Relaxed structures from a DFT study of an O vacancy near the interface of SiO2 on the polar faces of 4H-SiC

They can include metastable forms and reference structures, such as a clean host or a free molecule. Learned potentials proposed many of the starting structures, and made any amorphous part.

A periodic cell (C91H8O62Si120, charge -1, net moment 1 μB), relaxed in HSE06:
281
Lattice="11.0972 0 0 -0.4268 11.089 0 -0.8096 0.6209 25.9901" pbc="T T T"
C 4.059 4.612 0.539
C 4.952 1.611 0.68
C 6.142 6.864 0.687
C 3.139 7.622 0.687
C 10.884 0.204 0.792
C 1.903 2.421 0.795
C 10.016 3.12 0.776
C 7.049 3.864 0.778
C 9.188 6.139 0.764
C 0.173 8.345 0.834
C 8.261 9.13 0.751
C 2.323 10.58 0.795
C 7.947 0.838 0.885
C 1.04 5.393 0.893
C 5.318 9.801 0.865
Si 2.712 5.843 1.238
Si 6.631 2.132 1.335
Si 3.644 2.9 1.267
Si 5.742 5.11 1.288
Si 7.856 7.37 1.302
Si 1.482 0.713 1.421
Si 0.649 3.717 1.371
Si 8.748 4.373 1.353
Si -0.169 6.584 1.414
Si 4.854 8.065 1.355
Si 1.883 8.835 1.383
Si 10.002 9.569 1.399
Si 4.039 11.038 1.402
Si 9.632 1.428 1.459
Si 6.993 10.267 1.551
C 6.621 2.139 3.239
C 3.639 2.899 3.193
C 8.751 4.386 3.246
C 5.749 5.115 3.203
C 2.806 5.857 3.205
C 7.874 7.346 3.22
C 1.483 0.687 3.296
C 9.608 1.421 3.323
C 0.631 3.622 3.282
C -0.237 6.614 3.308
C 4.884 8.068 3.252
C 1.909 8.819 3.268
C 10.006 9.563 3.282
C 4.043 11.038 3.282
C 7.021 10.276 3.374
Si 5.333 3.39 3.842
Si 2.353 4.142 3.837
Si 7.457 5.612 3.84
Si 6.168 0.439 3.917
Si 3.195 1.189 3.883
Si 0.216 1.924 3.924
Si 8.317 2.66 3.882
Si 10.462 4.874 3.882
Si 4.469 6.338 3.862
Si 1.501 7.07 3.859
Si 9.583 7.829 3.889
Si 6.587 8.541 3.905
Si 3.612 9.303 3.891
Si 0.627 10.044 3.901
Si 8.742 10.784 3.932
C 7.456 5.606 5.747
C 6.17 0.43 5.798
C 3.192 1.178 5.786
C 0.206 1.905 5.809
C 8.306 2.646 5.775
C 5.327 3.386 5.753
C 2.354 4.128 5.755
C 10.45 4.861 5.776
C 4.475 6.348 5.767
C 1.5 7.08 5.765
C 9.582 7.828 5.785
C 6.592 8.555 5.79
C 3.618 9.306 5.789
C 0.629 10.039 5.797
C 8.736 10.774 5.81
Si 1.485 0.678 6.412
Si 9.587 1.412 6.396
Si 6.597 2.151 6.39
Si 3.624 2.9 6.394
Si 0.647 3.638 6.38
Si 8.74 4.373 6.371
Si 5.747 5.117 6.369
Si 2.772 5.849 6.388
Si -0.213 6.591 6.368
Si 7.875 7.329 6.382
Si 4.89 8.065 6.403
Si 1.913 8.801 6.4
Si 10.016 9.543 6.412
Si 7.023 10.283 6.41
Si 4.039 11.031 6.412
C 1.484 0.677 8.306
C 9.581 1.4 8.271
C 6.59 2.133 8.275
C 3.623 2.891 8.297
C 0.65 3.634 8.266
C 8.738 4.363 8.258
C 5.738 5.114 8.257
C 2.766 5.846 8.292
C -0.208 6.588 8.254
C 7.87 7.333 8.258
C 4.89 8.068 8.294
C 1.911 8.802 8.294
C 10.016 9.542 8.299
C 7.02 10.284 8.305
C 4.039 11.025 8.308
Si 7.001 3.862 8.845
Si 9.171 6.117 8.832
Si 7.88 0.923 8.924
Si 4.89 1.657 8.947
Si 1.916 2.408 8.926
Si 10.046 3.113 8.854
Si 4.042 4.613 8.921
Si 1.058 5.352 8.911
Si 6.17 6.833 8.899
Si 3.191 7.569 8.926
Si 0.202 8.305 8.906
Si 8.302 9.049 8.912
Si 5.314 9.788 8.934
Si 2.334 10.527 8.923
Si -0.661 11.273 8.914
C 10.055 3.094 10.716
C 6.987 3.847 10.697
C 9.167 6.119 10.682
C 7.881 0.923 10.836
C 1.911 2.412 10.834
C 4.043 4.611 10.83
C 1.055 5.344 10.823
C 6.169 6.829 10.796
C 3.195 7.568 10.831
C 0.195 8.295 10.798
C 8.297 9.044 10.806
C 5.312 9.785 10.837
C 2.328 10.525 10.81
C -0.667 11.276 10.807
C 4.884 1.651 10.876
Si 8.736 4.353 11.097
Si 1.473 0.677 11.407
Si 5.775 5.092 11.393
Si -0.254 6.56 11.398
Si 7.886 7.297 11.391
Si 1.898 8.799 11.419
Si 10.014 9.543 11.398
Si 7.023 10.279 11.445
Si 9.588 1.425 11.458
Si 6.608 2.164 11.457
Si 3.604 2.902 11.499
Si 0.606 3.622 11.454
Si 2.767 5.843 11.454
Si 4.903 8.059 11.466
Si 4.022 10.998 11.479
C 8.739 4.332 12.821
C 1.474 0.676 13.264
C 5.819 5.076 13.275
C -0.284 6.526 13.299
C 7.903 7.263 13.285
C 1.877 8.793 13.293
C 10.015 9.553 13.268
C 7.021 10.273 13.334
C 9.58 1.447 13.438
C 6.62 2.171 13.393
C 0.562 3.622 13.405
C 2.785 5.855 13.359
C 4.919 8.05 13.407
C 4.015 10.976 13.398
C 3.582 2.918 13.461
Si 10.194 4.788 13.845
Si 7.64 5.431 13.795
Si 9.597 7.808 13.845
Si 8.356 2.877 13.88
Si 4.555 6.293 13.922
Si 1.42 7.068 13.892
Si 0.617 10.042 13.877
Si 8.728 10.766 13.938
Si 6.164 0.418 13.961
Si 3.159 1.144 13.956
Si 0.222 1.871 13.987
Si 5.347 3.409 13.962
Si 2.244 4.191 14.032
Si 6.663 8.518 13.958
Si 3.555 9.21 14.027
C 8.722 4.403 15.137
H 1.256 7.143 15.338
O 9.541 7.93 15.476
O 0.664 10.21 15.52
O 6.029 0.397 15.575
O 2.945 1.027 15.586
O 0.418 1.658 15.648
O 5.501 3.62 15.594
O 1.982 4.472 15.646
O 4.787 6.154 15.553
O 6.987 8.541 15.59
O 3.329 8.93 15.645
O 8.73 10.49 15.569
Si 8.481 8.977 16.128
Si 1.518 0.543 16.202
H 8.706 4.443 16.222
Si 5.168 4.904 16.519
Si 6.183 0.704 17.135
H 10.364 1.727 17.084
Si 2.38 5.122 17.08
O 2.426 6.735 17.072
Si 3.062 8.227 17.094
O 7.407 1.737 17.293
O 3.857 4.56 17.397
O 4.85 1.41 17.735
O 6.242 5.26 17.665
O 8.725 8.886 17.697
O 4.51 8.155 17.795
O 1.198 11.486 17.8
O 9.964 1.477 17.925
O 6.045 10.367 17.857
O 2.051 9.079 18.024
O 1.473 4.581 18.298
Si 8.557 2.088 18.369
O 8.659 3.707 18.506
Si 5.55 9.039 18.642
O 8.892 6.4 18.691
Si 8.362 7.916 18.933
Si 1.421 10.29 18.893
Si 4.506 2.179 19.122
O 6.753 8.048 19.065
O 2.953 2.59 19.226
Si 5.837 4.992 19.253
O 5.452 3.435 19.389
Si 8.647 4.999 19.483
Si 1.834 3.679 19.611
O 0 9.978 19.572
O 8.104 1.363 19.742
H 4.785 5.881 19.735
O 4.811 9.539 19.973
O 0.471 2.928 20.062
O 7.178 5.174 20.139
O 2.433 10.62 20.127
O 4.881 1.127 20.276
O 9.069 8.471 20.256
O 9.736 4.745 20.639
Si 3.97 10.73 20.642
Si 10.082 9.612 20.777
O 2.362 4.61 20.85
Si 8.604 1.041 21.242
Si -0.552 3.456 21.213
O 9.18 10.861 21.252
O 9.502 2.325 21.674
O 0.928 6.551 21.846
O -0.151 8.992 21.995
O 7.269 0.804 22.148
Si 1.577 5.107 22.2
O 4.366 10.629 22.202
O 0.405 3.99 22.399
Si 0.095 7.594 22.761
Si 5.574 11.334 23.023
O 9.715 6.967 23.068
O 2.452 5.288 23.54
O 5.319 1.368 23.952
O 6.189 10.183 24.013
O 8.19 4.645 24.116
O 0.968 7.805 24.11
O 4.191 3.604 24.248
Si 9.209 5.972 24.225
O 4.975 5.911 24.32
O 3.72 8.04 24.264
O 8.729 10.752 24.329
O 0.023 11.512 24.341
O 2.742 1.489 24.36
O 9.74 2.306 24.355
O 2.189 10.012 24.354
O -0.657 4.947 24.589
Si 3.629 5.051 24.642
Si 4.161 2.117 24.794
Si 5.169 7.462 24.775
Si 2.271 8.471 24.826
Si 10.115 0.836 24.932
Si 9.356 3.752 24.928
Si 1.498 11.324 24.942
Si 7.317 10.593 25.104
O 8.535 6.962 25.323
O 7.384 1.094 25.495
H 1.051 3.041 25.688
H 6.29 4.486 25.673
H -0.661 8.925 25.73
H 4.573 10.448 25.763

A periodic cell (C91H8O62Si120, charge -2), relaxed in HSE06:
281
Lattice="11.0972 0 0 -0.4268 11.089 0 -0.8096 0.6209 25.9901" pbc="T T T"
C 4.052 4.612 0.557
C 4.952 1.603 0.681
C 6.144 6.844 0.69
C 3.139 7.599 0.701
C 8.261 9.12 0.744
C 10.891 0.189 0.797
C 1.91 2.405 0.8
C 10.023 3.105 0.78
C 7.049 3.854 0.785
C 9.196 6.126 0.773
C 0.176 8.329 0.846
C 2.329 10.555 0.801
C 7.951 0.83 0.896
C 1.045 5.378 0.912
C 5.321 9.782 0.865
Si 6.633 2.126 1.331
Si 3.651 2.901 1.264
Si 8.748 4.362 1.348
Si 5.748 5.133 1.27
Si 2.72 5.831 1.25
Si 7.828 7.347 1.276
Si 4.879 8.02 1.331
Si 1.491 0.694 1.417
Si 0.654 3.702 1.373
Si -0.167 6.569 1.422
Si 1.893 8.81 1.386
Si 9.998 9.551 1.394
Si 4.047 11.021 1.395
Si 9.637 1.414 1.46
Si 6.995 10.251 1.545
C 6.624 2.129 3.243
C 3.642 2.89 3.199
C 8.755 4.376 3.249
C 5.752 5.1 3.213
C 2.808 5.847 3.224
C 7.883 7.336 3.222
C 1.488 0.675 3.298
C 9.613 1.41 3.329
C 0.635 3.61 3.291
C -0.231 6.604 3.321
C 4.885 8.06 3.256
C 1.912 8.807 3.277
C 10.008 9.552 3.285
C 4.047 11.027 3.282
C 7.024 10.265 3.375
Si 5.338 3.384 3.84
Si 2.358 4.132 3.838
Si 7.457 5.605 3.833
Si 6.172 0.428 3.912
Si 3.201 1.18 3.879
Si 0.221 1.912 3.923
Si 8.319 2.651 3.878
Si 10.465 4.864 3.88
Si 4.478 6.33 3.859
Si 1.506 7.06 3.864
Si 9.582 7.817 3.886
Si 6.588 8.526 3.897
Si 3.62 9.29 3.887
Si 0.631 10.032 3.898
Si 8.743 10.772 3.928
C 6.173 0.422 5.799
C 3.195 1.17 5.788
C 0.209 1.896 5.813
C 8.308 2.638 5.778
C 5.33 3.377 5.76
C 2.357 4.119 5.763
C 10.454 4.853 5.781
C 7.46 5.599 5.751
C 4.479 6.34 5.773
C 1.503 7.074 5.775
C 9.586 7.82 5.791
C 6.596 8.547 5.792
C 3.62 9.3 5.793
C 0.631 10.031 5.801
C 8.738 10.767 5.811
Si 1.488 0.67 6.409
Si 9.59 1.405 6.392
Si 6.599 2.143 6.387
Si 3.627 2.892 6.392
Si 0.65 3.631 6.378
Si 8.742 4.366 6.367
Si 5.751 5.109 6.364
Si 2.777 5.842 6.386
Si -0.21 6.584 6.366
Si 7.877 7.322 6.378
Si 4.893 8.058 6.398
Si 1.916 8.795 6.398
Si 10.019 9.536 6.409
Si 7.025 10.274 6.405
Si 4.042 11.024 6.409
C 1.486 0.672 8.308
C 9.583 1.395 8.273
C 6.592 2.128 8.277
C 3.625 2.886 8.301
C 0.652 3.629 8.269
C 8.74 4.358 8.262
C 5.74 5.109 8.26
C 2.768 5.842 8.296
C -0.206 6.583 8.257
C 7.872 7.329 8.26
C 4.892 8.064 8.296
C 1.913 8.798 8.298
C 10.018 9.537 8.301
C 7.022 10.28 8.306
C 4.041 11.021 8.31
Si 7.003 3.858 8.843
Si 9.172 6.113 8.831
Si 7.882 0.919 8.921
Si 4.892 1.653 8.945
Si 1.918 2.404 8.924
Si 10.048 3.108 8.851
Si 4.044 4.609 8.919
Si 1.06 5.348 8.909
Si 6.172 6.829 8.896
Si 3.194 7.565 8.924
Si 0.204 8.3 8.904
Si 8.304 9.044 8.909
Si 5.316 9.784 8.931
Si 2.337 10.523 8.921
Si -0.658 11.269 8.911
C 10.057 3.092 10.717
C 6.989 3.846 10.698
C 9.168 6.118 10.683
C 7.882 0.922 10.837
C 1.913 2.41 10.836
C 4.044 4.609 10.832
C 1.056 5.343 10.825
C 6.171 6.828 10.797
C 3.196 7.567 10.832
C 0.197 8.294 10.8
C 8.299 9.043 10.807
C 5.314 9.784 10.838
C 2.33 10.524 10.812
C -0.665 11.274 10.808
C 4.886 1.65 10.879
Si 8.738 4.352 11.095
Si 1.475 0.676 11.405
Si 5.776 5.091 11.392
Si -0.253 6.559 11.397
Si 7.887 7.296 11.389
Si 1.899 8.798 11.418
Si 10.016 9.541 11.396
Si 7.025 10.278 11.442
Si 9.59 1.425 11.455
Si 6.61 2.163 11.456
Si 3.606 2.901 11.499
Si 0.608 3.622 11.452
Si 2.768 5.843 11.452
Si 4.905 8.059 11.464
Si 4.024 10.998 11.479
C 8.74 4.333 12.82
C 1.475 0.677 13.264
C 5.82 5.079 13.275
C -0.284 6.528 13.301
C 7.903 7.264 13.287
C 1.878 8.795 13.294
C 10.016 9.554 13.267
C 7.021 10.275 13.332
C 9.582 1.448 13.436
C 6.621 2.173 13.394
C 0.564 3.624 13.405
C 2.786 5.857 13.358
C 4.92 8.053 13.407
C 4.016 10.978 13.4
C 3.583 2.92 13.464
Si 10.196 4.789 13.844
Si 7.641 5.433 13.794
Si 9.597 7.81 13.846
Si 8.357 2.878 13.878
Si 4.555 6.296 13.919
Si 1.422 7.069 13.891
Si 0.617 10.044 13.877
Si 8.729 10.769 13.933
Si 6.166 0.42 13.961
Si 3.159 1.145 13.957
Si 0.223 1.873 13.983
Si 5.348 3.413 13.963
Si 2.245 4.194 14.032
Si 6.664 8.521 13.957
Si 3.556 9.214 14.029
C 8.724 4.404 15.136
H 1.261 7.145 15.337
O 4.788 6.165 15.549
O 9.538 7.936 15.478
O 0.66 10.214 15.521
O 6.037 0.398 15.575
O 2.943 1.024 15.587
O 0.422 1.663 15.644
O 5.505 3.633 15.595
O 1.979 4.486 15.644
O 6.986 8.549 15.589
O 3.327 8.942 15.648
O 8.731 10.498 15.565
Si 8.479 8.987 16.127
Si 1.515 0.545 16.204
H 8.707 4.445 16.221
Si 5.169 4.918 16.518
Si 6.182 0.732 17.131
H 10.373 1.768 17.057
Si 2.38 5.139 17.077
O 2.431 6.753 17.07
Si 3.059 8.248 17.102
O 7.414 1.756 17.278
O 3.857 4.574 17.391
O 4.85 1.466 17.698
O 6.241 5.285 17.66
O 8.719 8.913 17.695
O 4.504 8.186 17.806
O 1.189 11.495 17.801
O 9.973 1.519 17.899
O 6.023 10.403 17.877
O 2.042 9.095 18.029
O 1.47 4.603 18.291
Si 8.566 2.122 18.35
O 8.658 3.743 18.48
O 8.888 6.435 18.68
Si 5.538 9.07 18.664
Si 8.354 7.947 18.937
Si 1.416 10.306 18.906
Si 4.506 2.213 19.1
O 6.746 8.076 19.061
O 2.954 2.621 19.219
Si 5.841 5.022 19.253
O 5.452 3.466 19.38
Si 8.652 5.029 19.468
Si 1.838 3.711 19.614
O 0.001 9.991 19.591
O 8.125 1.399 19.722
H 4.79 5.914 19.731
O 4.801 9.556 19.998
O 0.479 2.951 20.057
O 7.186 5.196 20.13
O 2.433 10.654 20.126
O 4.898 1.143 20.224
O 9.054 8.507 20.256
O 9.751 4.775 20.608
Si 3.97 10.768 20.651
O 2.361 4.655 20.839
Si 10.071 9.637 20.796
Si 8.607 1.087 21.233
Si -0.542 3.493 21.206
O 9.18 10.903 21.246
O 9.506 2.369 21.663
O 0.911 6.594 21.823
O -0.188 9.008 22.019
O 7.261 0.878 22.113
Si 1.579 5.161 22.198
O 4.351 10.731 22.208
O 0.412 4.032 22.383
Si 0.065 7.599 22.776
O 9.694 6.936 23.045
Si 5.576 11.429 23.022
O 2.43 5.36 23.534
O 5.352 1.494 23.933
O 6.181 10.284 23.99
O 8.198 4.617 24.122
O 0.903 7.796 24.139
O 4.001 3.6 24.243
Si 9.205 5.955 24.224
O 5.015 5.823 24.346
O 3.653 7.835 24.253
O 8.733 10.748 24.326
O 2.778 1.391 24.35
O 9.781 2.291 24.357
O 2.212 9.937 24.368
O 0.038 11.462 24.353
Si 5.335 7.468 24.529
O -0.651 4.934 24.587
Si 3.612 5.105 24.646
Si 4.137 2.13 24.792
Si 2.28 8.382 24.825
Si 10.133 0.814 24.936
Si 9.372 3.735 24.931
Si 1.518 11.25 24.946
Si 7.313 10.593 25.095
O 8.593 6.948 25.341
O 7.404 1.101 25.507
H 1.061 3.027 25.693
H 6.282 4.491 25.678
H -0.652 8.898 25.743
H 4.582 10.421 25.761
